Relaxed structures from a DFT study of interstitial H near the interface of ZrO2/SiO2 on Si(001)

They can include metastable forms and reference structures, such as a clean host or a free molecule. Learned potentials proposed many of the starting structures, and made any amorphous part.

A periodic cell (H5O130Si122Zr33, charge -1), relaxed in r2SCAN:
290
Lattice="10.8885 0 0 0 10.8885 0 1.0815 -0.3679 38.1182" pbc="T T T"
O 2.842 2.743 0.16
O 8.3 8.126 0.218
Si 4.023 3.866 0.299
Si 9.445 9.281 0.289
Si 1.582 1.742 0.433
Si 1.986 7.05 0.401
Si 4.083 9.39 0.424
Si 7.185 6.981 0.514
Si 7.499 1.807 0.584
Si 9.169 3.586 0.617
Si 2.812 0.058 1.621
Si 0.225 8.155 1.558
Si 8.468 0.031 1.734
Si 5.661 2.79 1.663
Si 3.018 5.47 1.738
Si 8.294 5.392 1.807
Si 5.613 8.205 1.753
Si 0.087 2.772 1.865
Si 4.255 1.386 2.981
Si 9.766 6.802 3.007
Si 1.513 9.541 3.009
Si 1.543 4.167 3.08
Si 4.326 6.815 3.143
Si 7.012 9.583 3.056
Si 9.768 1.307 3.209
Si 6.91 4.113 3.168
Si 5.607 0.036 4.391
Si 2.909 2.745 4.38
Si 0.194 5.498 4.448
Si 2.891 8.199 4.397
Si 8.382 8.174 4.372
Si 0.238 -0.044 4.503
Si 8.329 2.716 4.452
Si 5.627 5.475 4.543
Si 1.587 1.383 5.794
Si 6.957 1.372 5.788
Si 4.228 4.088 5.805
Si 9.712 4.103 5.783
Si 7.038 6.848 5.81
Si 1.544 6.854 5.79
Si 9.71 9.505 5.797
Si 4.262 9.553 5.771
Si 8.335 0.001 7.115
Si 5.61 2.736 7.143
Si 11.081 2.738 7.135
Si 2.885 5.477 7.136
Si 5.638 8.199 7.141
Si 2.926 0.029 7.166
Si 8.37 5.462 7.168
Si 11.064 8.167 7.167
Si 4.287 1.388 8.533
Si 9.69 1.368 8.469
Si 1.538 4.124 8.498
Si 6.971 4.096 8.495
Si 4.269 6.815 8.489
Si 9.715 6.819 8.547
Si 1.538 9.54 8.497
Si 6.998 9.556 8.511
Si 11.024 -0.011 9.828
Si 8.319 2.715 9.836
Si 2.928 2.793 9.847
Si 2.92 8.188 9.843
Si 5.661 0.03 9.878
Si 5.617 5.452 9.863
Si 11.073 5.454 9.888
Si 8.331 8.185 9.888
Si 1.531 1.385 11.076
Si 9.654 4.083 11.18
Si 1.563 6.838 11.213
Si 6.948 6.82 11.232
Si 4.314 9.53 11.197
Si 6.997 1.38 11.278
Si 4.29 4.116 11.284
Si 9.669 9.555 11.267
Si 2.929 0.08 12.402
Si 11.027 2.664 12.428
Si 2.938 5.534 12.609
Si 8.312 5.453 12.557
Si 5.622 8.178 12.643
Si 11.08 8.188 12.564
Si 8.286 -0.012 12.689
Si 5.652 2.736 12.668
Si 1.489 4.066 13.694
Si 1.619 9.622 13.756
Si 4.243 1.307 13.924
Si 9.748 1.344 13.926
Si 9.691 6.827 13.885
Si 6.992 4.134 14.038
Si 4.204 6.917 14.094
Si 6.94 9.508 14.125
Si 2.601 2.545 15.034
Si 10.914 5.229 15.061
Si 0.517 0.216 15.174
Si 8.718 2.996 15.2
Si 5.848 5.781 15.339
Si 3.179 8.762 15.266
Si 5.026 10.391 15.253
Si 8.226 7.911 15.389
O 1.527 1.44 15.576
O 9.83 4.12 15.662
O 7.03 6.835 15.698
H 0.848 5.855 16.114
O 3.087 3.354 16.359
O 8.205 2.223 16.542
H 5.335 -0.042 16.639
O 11.146 10.324 16.574
O 9.026 8.255 16.738
O 2.332 8.611 16.684
O 5.202 5.375 16.778
Si 1.096 9.305 17.555
Si 2.65 3.323 17.92
O 6.555 3.525 18.025
O 10.291 5.936 18.005
Si 7.966 2.728 18.064
O 1.152 3.921 18.111
Si 5.374 4.611 18.183
H 8.128 6.76 18.206
Si 9.483 7.411 18.197
O 10.983 8.282 18.223
O 2.716 1.793 18.423
O 9.319 3.502 18.519
O 3.893 4.102 18.639
Si 10.61 4.521 18.66
O 1.862 10.194 18.699
O 7.655 1.477 19.015
Si 2.073 0.722 19.433
O 5.904 5.555 19.386
O 9.156 7.89 19.842
O 0.628 1.35 19.882
O 6.799 10.091 20.052
Si 7.67 0.556 20.328
O 10.8 4.707 20.263
O 9.251 0.258 20.626
O 3 0.575 20.758
Si 6.396 5.167 20.878
Si 10.548 1.064 21.122
O 7.86 4.54 21.138
Zr 6.032 8.77 21.305
Si 9.227 8.043 21.404
O 5.307 4.123 21.522
O 6.37 6.617 21.613
O 7.13 1.263 21.677
O 3.271 5.762 21.761
Zr 9.772 4.497 21.855
O 10.127 2.415 21.987
O 4.182 8.221 21.996
O 10.244 9.079 22.012
O 2.826 3.165 22.149
Si 3.898 4.352 22.246
O 9.387 6.604 22.221
O 1.57 7.728 22.244
O 7.819 8.536 22.189
O 11.395 0.369 22.339
Si 3.033 7.188 22.474
O 5.493 10.225 22.614
Zr 3.057 1.054 22.673
O 11.323 4.834 23.238
Zr 0.779 9.268 23.292
Zr 7.584 6.614 23.433
O 2.708 10 23.366
Zr 6.6 0.856 23.55
O 4.83 1.852 23.611
O 1.687 1.864 23.912
O 3.886 4.532 23.915
Zr 10.493 1.584 24.037
O 6.475 4.97 23.956
O 8.46 1.982 24.098
O 8.876 4.865 24.053
O 3.344 7.174 24.145
O 5.895 7.575 24.203
Zr 4.498 9.201 24.224
Zr 1.878 3.869 24.273
O 10.709 -0.237 24.834
Zr 10.432 6.048 24.828
O 11.501 7.855 24.826
O 8.736 7.461 24.901
O 6.278 10.147 24.96
Zr 5.037 5.899 25.117
Zr 7.55 3.603 25.159
O 3.764 0.272 25.295
O 10.992 3.094 25.365
O 6.577 1.682 25.586
O 1.38 5.477 25.597
Zr 4.522 2.174 25.776
O 2.733 3.058 26.044
O 5.607 3.992 26.102
Zr 2.166 7.31 26.169
O 3.748 8.728 26.159
O 6.714 6.267 26.471
O 8.634 9.781 26.622
O 3.766 5.994 26.669
O 9.795 6.006 26.724
Zr 6.838 -0.21 26.841
Zr 8.312 7.593 26.896
Zr 10.554 10.424 26.921
O 1.515 0.788 27.047
O 1.321 9.134 27.043
O 8.019 3.738 27.074
Zr 3.083 10.45 27.075
O 9.957 1.465 27.171
Zr 0.966 2.737 27.267
O 4.754 0.938 27.505
O 6.501 8.863 27.703
Zr 6.515 4.907 28.04
O 1.887 6.853 28.225
O 9.998 7.965 28.151
O 7.3 1.135 28.316
O 10.417 3.933 28.351
O 2.257 3.763 28.493
Zr 8.925 2.485 28.571
O 4.907 3.708 28.671
Zr 3.385 5.465 28.677
O 8.044 6.185 28.705
Zr 9.982 5.881 28.895
O 5.223 6.419 29.016
O 10.634 10.349 29.04
O 2.847 9.629 29.065
Zr 0.858 8.524 29.155
Zr 5.614 1.873 29.351
O 0.869 1.886 29.558
O 7.311 3.449 29.581
Zr 5.793 8.349 29.554
O 5.431 10.513 29.856
O 3.721 1.502 30.053
O 11.051 6.975 30.306
Zr 2.34 2.959 30.39
O 9.236 1.847 30.489
O 2.862 5.12 30.568
O 7.408 8.217 30.567
Zr 3.618 10.362 30.722
Zr 10.886 0.486 30.787
O 9.555 4.644 30.937
O 4.472 8.493 31.128
O 0.956 9.385 31.078
O 5.848 2.489 31.44
Zr 7.918 3.239 31.593
O 1.951 0.888 31.811
O 1.051 3.679 31.893
Si 7.704 8.414 32.142
Si 10.576 4.508 32.169
O 3.518 3.387 32.263
O 7.068 4.948 32.263
Zr 11.165 7.901 32.346
O 9.166 7.867 32.43
O 9.869 0.066 32.499
O 2.417 7.225 32.467
O 7.437 9.959 32.523
Si 4.838 2.596 32.709
Zr 2.52 5.186 32.672
O 11.221 5.832 32.821
O 7.809 1.709 32.859
O 3.183 9.848 32.925
O 6.513 7.591 32.969
Si 8.395 0.24 33.136
O 4.258 1.121 33.102
Si 2.739 0.492 33.196
O 4.735 5.941 33.19
Zr 4.078 7.974 33.19
O 9.756 3.61 33.288
Si 6.381 5.941 33.299
O 5.444 3.314 34.048
O 11.197 8.737 34.158
O 1.911 0.795 34.515
O 2.404 5.209 34.642
O 7.195 5.825 34.709
O 8.247 0.06 34.761
Si 9.975 3.448 34.939
O 3.399 7.617 35.051
O 11.5 2.895 35.285
O 8.783 2.513 35.469
O 3.478 2.55 35.532
O 9.636 4.918 35.511
O 9.246 7.474 35.452
Si 1.947 1.967 35.642
Si 5.106 2.803 35.572
Si 10.739 8.151 35.58
O 6.188 1.575 35.733
Si 8.481 6.063 35.68
Si 2.417 6.459 35.664
Si 7.801 1.246 35.763
O 11.803 6.995 35.965
O 5.429 3.815 36.814
O 10.783 9.243 36.814
O 1.854 1.271 37.105
O 2.842 5.875 37.123
O 7.844 6.005 37.174
O 8.144 0.779 37.263
H 5.81 9.589 37.327
H 10.742 3.64 37.409
O 4.081 7.885 38.073

A periodic cell (H5O130Si122Zr33, charge +1), relaxed in r2SCAN:
290
Lattice="10.8885 0 0 0 10.8885 0 1.0815 -0.3679 38.1182" pbc="T T T"
O 2.857 2.74 0.168
O 8.317 8.124 0.231
Si 4.037 3.864 0.296
Si 9.461 9.279 0.29
Si 1.593 1.742 0.428
Si 2.002 7.05 0.397
Si 4.101 9.391 0.431
Si 7.2 6.978 0.514
Si 7.515 1.807 0.581
Si 9.186 3.588 0.619
Si 2.826 0.059 1.626
Si 0.243 8.155 1.562
Si 8.484 0.032 1.736
Si 5.677 2.789 1.666
Si 3.033 5.468 1.739
Si 8.309 5.391 1.814
Si 5.632 8.203 1.76
Si 0.103 2.771 1.869
Si 4.272 1.386 2.988
Si 9.784 6.802 3.015
Si 1.531 9.54 3.015
Si 1.562 4.165 3.086
Si 4.343 6.813 3.147
Si 7.032 9.582 3.064
Si 9.784 1.306 3.214
Si 6.927 4.11 3.175
Si 5.627 0.036 4.4
Si 2.929 2.745 4.391
Si 2.912 8.198 4.404
Si 8.403 8.175 4.385
Si 0.257 -0.043 4.511
Si 8.348 2.716 4.46
Si 0.215 5.498 4.457
Si 5.646 5.474 4.552
Si 1.607 1.381 5.806
Si 6.979 1.371 5.801
Si 4.25 4.088 5.819
Si 9.731 4.103 5.794
Si 7.058 6.845 5.822
Si 1.567 6.854 5.801
Si 9.733 9.506 5.813
Si 4.284 9.552 5.782
Si 8.358 0.003 7.133
Si 0.212 2.739 7.147
Si 2.95 0.026 7.18
Si 5.633 2.737 7.157
Si 2.909 5.48 7.153
Si 8.391 5.46 7.186
Si 0.204 8.168 7.182
Si 5.661 8.199 7.155
Si 4.313 1.387 8.547
Si 9.713 1.372 8.491
Si 1.558 4.124 8.51
Si 6.994 4.091 8.519
Si 4.294 6.818 8.512
Si 1.568 9.536 8.52
Si 7.024 9.553 8.527
Si 9.741 6.821 8.561
Si 11.053 -0.007 9.845
Si 5.689 0.029 9.893
Si 8.34 2.711 9.871
Si 2.948 2.793 9.857
Si 5.644 5.455 9.887
Si 11.097 5.454 9.905
Si 2.952 8.188 9.879
Si 8.364 8.189 9.908
Si 1.564 1.381 11.096
Si 9.677 4.092 11.209
Si 1.584 6.829 11.241
Si 4.35 9.542 11.229
Si 7.021 1.364 11.313
Si 4.306 4.114 11.296
Si 6.985 6.823 11.253
Si 9.7 9.565 11.29
Si 2.963 0.092 12.437
Si 11.052 2.662 12.442
Si 2.963 5.528 12.641
Si 8.338 5.458 12.601
Si 11.118 8.209 12.583
Si 8.32 -0.023 12.742
Si 5.654 2.721 12.676
Si 5.678 8.188 12.664
Si 1.545 4.003 13.731
Si 1.665 9.62 13.788
Si 9.722 6.866 13.923
Si 4.274 1.309 13.974
Si 9.809 1.338 13.967
Si 6.966 4.134 14.046
Si 4.252 6.93 14.089
Si 6.992 9.486 14.2
Si 11.031 5.297 15.005
Si 2.628 2.503 15.132
Si 0.559 0.177 15.23
Si 8.627 2.921 15.188
Si 3.274 8.777 15.264
Si 5.089 10.404 15.293
Si 5.831 5.772 15.367
Si 8.235 7.85 15.498
O 1.561 1.388 15.681
O 9.771 4.23 15.757
O 7.094 6.719 15.799
H 0.868 5.844 16.171
O 3.048 3.34 16.457
H 9.427 4.742 16.526
O 8.205 2.207 16.58
O 11.189 10.223 16.614
H 5.363 -0.047 16.692
O 2.486 8.636 16.724
O 5.101 5.423 16.778
O 8.917 8.073 16.981
Si 1.28 9.333 17.585
O 6.53 3.609 17.911
Si 2.609 3.363 18.018
O 10.004 5.858 17.964
Si 7.874 2.732 18.091
O 1.092 3.992 18.143
Si 5.327 4.665 18.184
Si 9.783 7.476 18.229
O 11.236 8.182 18.24
O 9.271 3.474 18.526
O 2.661 1.869 18.598
O 3.858 4.17 18.69
O 1.951 10.234 18.741
Si 10.543 4.499 18.75
O 7.438 1.537 19.042
O 5.937 5.596 19.351
Si 2.065 0.735 19.577
O 9.015 7.696 19.653
O 0.57 1.254 19.956
O 6.639 10.106 20.025
Si 7.529 0.556 20.323
O 10.745 4.823 20.288
O 9.125 0.257 20.467
O 2.954 0.556 20.904
Si 6.392 5.213 20.869
Si 10.381 1.021 21.119
O 7.844 4.554 21.089
Si 9.212 8.001 21.253
Zr 5.969 8.832 21.381
O 5.315 4.158 21.5
O 6.379 6.678 21.573
O 10.416 8.949 21.552
O 7.089 1.216 21.716
O 3.276 5.746 21.74
O 10.026 2.421 21.916
Zr 9.716 4.467 21.917
O 4.121 8.23 21.932
O 9.333 6.611 22.128
O 7.879 8.616 22.058
O 2.887 3.131 22.208
O 1.537 7.641 22.246
Si 3.921 4.356 22.267
O 11.004 0.268 22.413
Si 3.017 7.166 22.458
O 5.327 10.328 22.649
Zr 3.188 1.018 22.834
O 11.316 4.811 23.211
Zr 0.677 9.206 23.184
Zr 7.595 6.668 23.413
O 2.562 9.947 23.359
Zr 6.597 0.863 23.63
O 4.913 1.974 23.689
O 1.617 1.795 23.804
O 3.875 4.585 23.92
O 6.485 5.035 23.92
O 8.875 4.876 23.993
Zr 10.44 1.522 24.067
O 8.425 2.007 24.081
O 3.352 7.197 24.125
O 5.89 7.647 24.112
Zr 1.869 3.817 24.233
Zr 4.423 9.211 24.235
Zr 10.44 6.019 24.839
O 11.473 7.827 24.773
O 10.648 10.592 24.846
O 8.744 7.469 24.873
O 6.249 10.151 24.97
Zr 7.528 3.628 25.144
Zr 5.039 5.945 25.088
O 3.727 0.31 25.165
O 11.001 3.088 25.337
O 1.397 5.463 25.566
O 6.607 1.681 25.651
Zr 4.554 2.21 25.848
O 2.723 3.017 25.989
O 5.603 4.02 26.042
Zr 2.146 7.304 26.141
O 3.733 8.748 26.144
O 6.715 6.273 26.434
O 3.771 6.019 26.638
O 8.599 9.77 26.626
O 9.791 5.995 26.713
Zr 6.799 -0.233 26.876
Zr 8.305 7.597 26.895
Zr 10.518 10.405 26.927
O 1.481 0.784 26.998
O 8.014 3.75 27.045
O 1.298 9.122 27.008
Zr 3.039 10.459 27.035
O 9.933 1.462 27.141
Zr 0.946 2.735 27.254
O 4.732 0.866 27.468
O 6.49 8.82 27.698
Zr 6.512 4.909 28.026
O 9.991 7.965 28.132
O 1.88 6.848 28.194
O 7.288 1.122 28.328
O 10.408 3.93 28.335
O 2.269 3.746 28.453
Zr 8.912 2.48 28.56
O 4.92 3.643 28.573
Zr 3.367 5.46 28.646
O 8.035 6.194 28.684
Zr 9.974 5.878 28.9
O 5.221 6.379 28.999
O 2.824 9.659 29.009
O 10.625 10.343 29.035
Zr 0.857 8.524 29.14
Zr 5.619 1.861 29.372
O 0.874 1.881 29.525
O 7.312 3.463 29.565
Zr 5.787 8.323 29.558
O 5.421 10.495 29.835
O 3.722 1.499 30.035
O 11.054 6.977 30.285
Zr 2.336 2.957 30.375
O 9.245 1.858 30.469
O 2.867 5.108 30.533
O 7.404 8.21 30.563
Zr 3.598 10.351 30.694
Zr 10.891 0.489 30.778
O 9.561 4.658 30.921
O 4.438 8.476 31.09
O 0.981 9.387 31.057
O 5.852 2.497 31.427
Zr 7.927 3.251 31.59
O 1.954 0.897 31.794
O 1.054 3.687 31.872
Si 7.709 8.417 32.137
O 3.524 3.392 32.242
Si 10.582 4.518 32.156
O 7.073 4.953 32.259
Zr 11.175 7.91 32.345
O 9.175 7.874 32.415
O 9.874 0.067 32.48
O 2.423 7.225 32.456
O 7.442 9.964 32.51
Si 4.84 2.603 32.703
Zr 2.529 5.19 32.664
O 7.818 1.714 32.838
O 11.229 5.841 32.806
O 3.188 9.854 32.898
O 6.513 7.597 32.962
Si 8.4 0.243 33.126
O 4.264 1.127 33.088
Si 2.746 0.498 33.181
O 4.737 5.946 33.178
Zr 4.08 7.98 33.187
O 9.762 3.619 33.273
Si 6.384 5.946 33.297
O 5.447 3.319 34.04
O 11.204 8.738 34.154
O 1.921 0.799 34.502
O 2.41 5.212 34.63
O 8.257 0.067 34.75
O 7.199 5.833 34.707
Si 9.984 3.452 34.928
O 3.402 7.619 35.039
O 11.508 2.897 35.276
O 8.792 2.517 35.456
O 3.487 2.552 35.528
O 9.644 4.922 35.499
O 9.252 7.479 35.451
Si 1.955 1.969 35.634
Si 5.115 2.804 35.567
Si 10.746 8.152 35.579
O 6.2 1.578 35.725
Si 8.489 6.066 35.676
Si 2.422 6.459 35.658
Si 7.812 1.251 35.756
O 11.81 6.994 35.959
O 5.439 3.813 36.814
O 10.796 9.24 36.816
O 1.865 1.275 37.1
O 2.856 5.881 37.117
O 7.86 6.003 37.176
O 8.159 0.788 37.258
H 5.833 9.594 37.34
H 10.76 3.648 37.414
O 4.1 7.886 38.08

A periodic cell (H5O130Si122Zr33, charge +1), relaxed in r2SCAN:
290
Lattice="10.8885 0 0 0 10.8885 0 1.0815 -0.3679 38.1182" pbc="T T T"
O 2.863 2.731 0.168
O 8.324 8.114 0.234
Si 4.042 3.857 0.297
Si 9.466 9.272 0.292
Si 1.598 1.735 0.426
Si 2.008 7.043 0.396
Si 4.108 9.383 0.434
Si 7.206 6.971 0.516
Si 7.52 1.801 0.58
Si 9.191 3.581 0.621
Si 2.832 0.051 1.627
Si 0.249 8.147 1.564
Si 8.488 0.024 1.737
Si 5.683 2.781 1.667
Si 3.038 5.46 1.739
Si 8.314 5.383 1.817
Si 5.638 8.194 1.764
Si 0.109 2.763 1.87
Si 4.279 1.376 2.99
Si 9.791 6.793 3.017
Si 1.538 9.531 3.017
Si 1.569 4.155 3.088
Si 4.349 6.802 3.149
Si 7.04 9.573 3.067
Si 9.791 1.296 3.214
Si 6.933 4.101 3.178
Si 5.634 0.026 4.402
Si 2.936 2.735 4.393
Si 2.919 8.188 4.406
Si 8.41 8.166 4.389
Si 8.356 2.705 4.461
Si 0.221 5.487 4.459
Si 0.264 10.835 4.513
Si 5.651 5.464 4.555
Si 1.614 1.37 5.809
Si 6.988 1.36 5.803
Si 4.257 4.077 5.823
Si 9.74 4.089 5.796
Si 1.575 6.843 5.803
Si 7.064 6.834 5.825
Si 4.292 9.54 5.784
Si 9.742 9.497 5.817
Si 8.369 -0.005 7.136
Si 2.958 0.014 7.182
Si 0.22 2.725 7.154
Si 5.642 2.725 7.161
Si 8.399 5.447 7.184
Si 2.914 5.468 7.157
Si 0.213 8.157 7.186
Si 5.668 8.188 7.16
Si 4.32 1.374 8.549
Si 9.724 1.358 8.502
Si 1.566 4.111 8.517
Si 7.006 4.078 8.52
Si 4.299 6.806 8.515
Si 1.578 9.525 8.525
Si 7.034 9.544 8.527
Si 9.751 6.803 8.559
Si 5.701 0.02 9.896
Si 11.066 -0.022 9.857
Si 8.352 2.704 9.879
Si 2.958 2.778 9.862
Si 5.651 5.438 9.883
Si 11.101 5.439 9.912
Si 2.957 8.175 9.886
Si 8.377 8.175 9.899
Si 1.569 1.377 11.108
Si 9.691 4.076 11.229
Si 1.587 6.816 11.247
Si 6.995 6.81 11.239
Si 4.358 9.535 11.23
Si 7.031 1.356 11.318
Si 4.32 4.099 11.299
Si 9.713 9.533 11.292
Si 2.977 0.085 12.439
Si 11.067 2.651 12.471
Si 2.958 5.497 12.632
Si 8.335 5.459 12.602
Si 11.12 8.179 12.609
Si 8.345 -0.037 12.724
Si 5.671 2.719 12.691
Si 5.693 8.167 12.655
Si 1.533 4.029 13.76
Si 1.68 9.606 13.785
Si 4.284 1.305 13.981
Si 9.796 1.319 13.969
Si 9.756 6.787 13.957
Si 7.036 4.093 14.062
Si 4.236 6.926 14.066
Si 6.997 9.493 14.177
Si 2.628 2.508 15.122
Si 10.949 5.167 15.134
Si 0.566 0.177 15.207
Si 8.743 2.945 15.254
Si 5.76 5.672 15.299
Si 3.282 8.774 15.271
Si 5.101 10.396 15.298
Si 8.334 7.926 15.456
O 1.573 1.381 15.668
O 9.842 4.08 15.732
O 7.045 6.774 15.927
H 0.84 5.819 16.207
O 3.059 3.337 16.453
O 8.181 2.167 16.573
O 11.19 10.222 16.592
H 5.395 -0.071 16.698
O 2.492 8.64 16.729
O 5.137 5.434 16.781
H 6.95 6.808 16.894
O 8.878 8.09 17
Si 1.286 9.358 17.577
O 6.457 3.538 17.894
Si 2.567 3.382 18.002
O 9.998 5.917 18.009
Si 7.848 2.711 18.067
O 1.046 3.987 18.094
Si 5.3 4.626 18.186
O 11.226 8.234 18.248
Si 9.79 7.505 18.254
O 9.204 3.488 18.538
O 2.65 1.902 18.61
O 3.808 4.217 18.676
Si 10.485 4.505 18.688
O 1.965 10.265 18.72
O 7.423 1.521 19.038
O 5.964 5.577 19.312
Si 2.057 0.757 19.577
O 8.987 7.76 19.654
O 11.444 1.252 19.951
O 6.628 10.099 20.035
O 10.732 4.777 20.245
Si 7.517 0.555 20.325
O 9.113 0.258 20.477
O 2.945 0.569 20.903
Si 6.394 5.221 20.854
Si 10.372 1.026 21.12
O 7.839 4.564 21.098
Si 9.201 8.028 21.259
Zr 5.958 8.843 21.407
O 5.299 4.177 21.47
O 6.375 6.693 21.54
O 10.411 8.966 21.559
O 7.073 1.215 21.718
O 3.261 5.76 21.731
O 10.019 2.424 21.922
Zr 9.732 4.478 21.884
O 4.103 8.24 21.91
O 9.329 6.621 22.106
O 7.873 8.627 22.081
O 2.886 3.14 22.202
O 1.523 7.652 22.25
Si 3.912 4.371 22.254
O 11.005 0.279 22.413
Si 3.006 7.18 22.451
O 5.295 10.351 22.659
Zr 3.19 1.026 22.832
O 11.315 4.819 23.2
Zr 0.671 9.22 23.191
Zr 7.597 6.669 23.398
O 2.558 9.956 23.365
Zr 6.588 0.873 23.635
O 4.907 1.991 23.697
O 1.618 1.804 23.802
O 3.871 4.602 23.906
O 6.477 5.044 23.904
O 8.871 4.887 23.989
Zr 10.435 1.537 24.059
O 8.417 2.013 24.081
O 3.346 7.213 24.119
O 5.883 7.659 24.081
Zr 1.868 3.825 24.225
Zr 4.413 9.225 24.245
Zr 10.436 6.023 24.832
O 11.465 7.837 24.776
O 10.644 10.606 24.844
O 8.738 7.473 24.863
O 6.249 10.155 24.969
Zr 7.526 3.64 25.132
Zr 5.035 5.958 25.075
O 3.728 0.317 25.173
O 10.998 3.1 25.331
O 1.395 5.471 25.558
O 6.602 1.687 25.655
Zr 4.552 2.221 25.857
O 2.72 3.03 25.984
O 5.602 4.033 26.029
Zr 2.14 7.311 26.138
O 3.73 8.753 26.15
O 6.709 6.286 26.422
O 3.768 6.025 26.629
O 8.599 9.776 26.622
O 9.788 6.004 26.707
Zr 6.799 -0.226 26.875
Zr 8.303 7.603 26.886
Zr 10.517 10.417 26.922
O 1.481 0.795 26.998
O 8.01 3.758 27.036
O 1.295 9.131 27.008
Zr 3.037 10.467 27.041
O 9.933 1.473 27.139
Zr 0.942 2.745 27.247
O 4.731 0.871 27.473
O 6.489 8.826 27.696
Zr 6.507 4.916 28.012
O 9.987 7.969 28.131
O 1.878 6.854 28.191
O 7.289 1.127 28.327
O 10.405 3.939 28.331
O 2.266 3.751 28.449
Zr 8.909 2.49 28.556
O 4.919 3.642 28.553
Zr 3.362 5.466 28.639
O 8.028 6.201 28.674
Zr 9.967 5.886 28.897
O 5.217 6.382 28.991
O 2.819 9.665 29.013
O 10.621 10.35 29.032
Zr 0.851 8.531 29.139
Zr 5.618 1.867 29.368
O 0.87 1.888 29.525
O 7.307 3.471 29.56
Zr 5.788 8.324 29.555
O 5.422 10.498 29.834
O 3.722 1.504 30.033
O 11.051 6.981 30.283
Zr 2.335 2.961 30.372
O 9.24 1.865 30.465
O 2.872 5.11 30.529
O 7.402 8.21 30.563
Zr 3.602 10.356 30.694
Zr 10.888 0.495 30.776
O 9.556 4.664 30.92
O 4.439 8.479 31.088
O 0.971 9.391 31.056
O 5.848 2.505 31.424
Zr 7.924 3.256 31.586
O 1.951 0.9 31.792
O 1.052 3.694 31.866
Si 7.707 8.421 32.137
O 3.52 3.395 32.244
Si 10.579 4.523 32.154
O 7.073 4.958 32.26
Zr 11.172 7.914 32.345
O 9.173 7.88 32.417
O 9.871 0.074 32.478
O 2.422 7.229 32.453
O 7.439 9.969 32.505
Si 4.838 2.607 32.702
Zr 2.527 5.194 32.66
O 7.813 1.719 32.836
O 11.226 5.846 32.805
O 3.187 9.857 32.895
O 6.512 7.602 32.964
Si 8.397 0.249 33.123
O 4.263 1.129 33.084
Si 2.744 0.501 33.178
O 4.737 5.949 33.177
Zr 4.078 7.982 33.185
O 9.763 3.62 33.272
Si 6.384 5.951 33.298
O 5.446 3.32 34.04
O 11.204 8.738 34.156
O 1.922 0.8 34.502
O 2.41 5.213 34.626
O 8.255 0.069 34.746
O 7.198 5.836 34.708
Si 9.985 3.453 34.926
O 3.402 7.621 35.038
O 11.508 2.898 35.278
O 8.793 2.518 35.456
O 3.488 2.553 35.529
O 9.645 4.922 35.499
O 9.253 7.479 35.454
Si 1.956 1.969 35.634
Si 5.116 2.805 35.566
Si 10.748 8.15 35.58
O 6.201 1.579 35.725
Si 8.489 6.065 35.677
Si 2.423 6.458 35.656
Si 7.813 1.251 35.755
O 11.811 6.992 35.96
O 5.441 3.811 36.815
O 10.799 9.237 36.819
O 1.868 1.272 37.1
O 2.859 5.878 37.115
O 7.863 5.999 37.178
O 8.162 0.785 37.256
H 5.843 9.585 37.343
H 10.765 3.643 37.417
O 4.108 7.878 38.082
